Relaxed surfaces of ZrS2Cl2 (P-1)

Miller indices refer to the conventional cell with roughly a = 6.3 Å, b = 6.7 Å, c = 6.8 Å, alpha = 88.1°, beta = 68.5°, gamma = 118.2°. A slab's termination, or an adsorbate's site, needn't be the most stable one. Unless it was free, the lattice is the bulk crystal's, which may come from another functional.

A (001) slab (12 Cl, 12 S and 6 Zr atoms), relaxed in r2SCAN+rVV10:
30
Lattice="6.3295 0 0 -3.1549 5.8726 0 0 0 31.1579" pbc="T T F"
S 2.476 1.477 7.291
Cl -1.69 3.959 7.771
Cl 1.472 4.876 7.771
S 0.814 1.484 8.504
Zr 2.624 3.174 9.279
Zr -0.543 5.66 9.283
S 4.421 1.478 10.064
Cl 0.606 3.955 10.789
Cl -2.568 4.88 10.787
S 2.756 1.486 11.272
S -1.247 2.96 13.589
Cl 0.899 0.496 14.074
Cl 0.921 5.442 14.073
S 3.414 2.973 14.792
Zr 5.209 1.277 15.584
Zr -1.103 4.661 15.574
S 0.692 2.965 16.366
Cl 3.185 0.496 17.084
Cl 3.207 5.441 17.084
S -0.977 2.978 17.569
S 1.35 4.452 19.886
Cl 0.344 1.057 20.371
Cl 3.5 1.983 20.369
S -0.316 4.46 21.094
Zr 4.649 0.278 21.875
Zr 1.482 2.764 21.879
S 3.292 4.454 22.654
Cl 2.633 1.062 23.387
Cl -0.534 1.979 23.387
S 1.63 4.46 23.867

A (001) slab (16 Cl, 16 S and 8 Zr atoms), relaxed in r2SCAN+rVV10 with the first 14 atoms held:
40
Lattice="6.3295 0 0 -3.1549 5.8726 0 0 0 37.27" pbc="T T F"
S 3.424 2.973 14.806
Zr 5.207 1.282 15.586
Zr -1.102 4.656 15.571
S 0.682 2.964 16.352
Cl 3.19 0.495 17.061
Cl 3.219 5.443 17.062
S -0.98 2.982 17.546
S 1.365 4.44 19.724
Cl 0.35 1.054 20.209
Cl 3.495 1.979 20.208
S -0.297 4.458 20.918
Zr 4.662 0.268 21.683
Zr 1.487 2.766 21.699
S 3.291 4.449 22.464
S 2.475 1.483 7.299
Cl -1.69 3.963 7.779
Cl 1.473 4.883 7.78
S 0.814 1.49 8.513
Zr 2.624 3.18 9.287
Zr -0.544 5.665 9.291
S 4.42 1.484 10.071
Cl 0.606 3.96 10.796
Cl -2.569 4.887 10.794
S 2.755 1.492 11.28
S -1.252 2.958 13.584
Cl 0.902 0.501 14.074
Cl 0.925 5.44 14.072
Cl 2.638 1.049 23.196
Cl -0.54 1.983 23.198
S 1.637 4.465 23.686
S 0.785 0.058 25.99
Cl 2.954 2.535 26.476
Cl -0.221 3.462 26.474
S 5.449 0.066 27.199
Zr 0.929 1.758 27.979
Zr -2.239 4.242 27.983
S 2.726 0.06 28.757
Cl -1.088 2.539 29.49
Cl 2.075 3.459 29.491
S 1.065 0.066 29.971
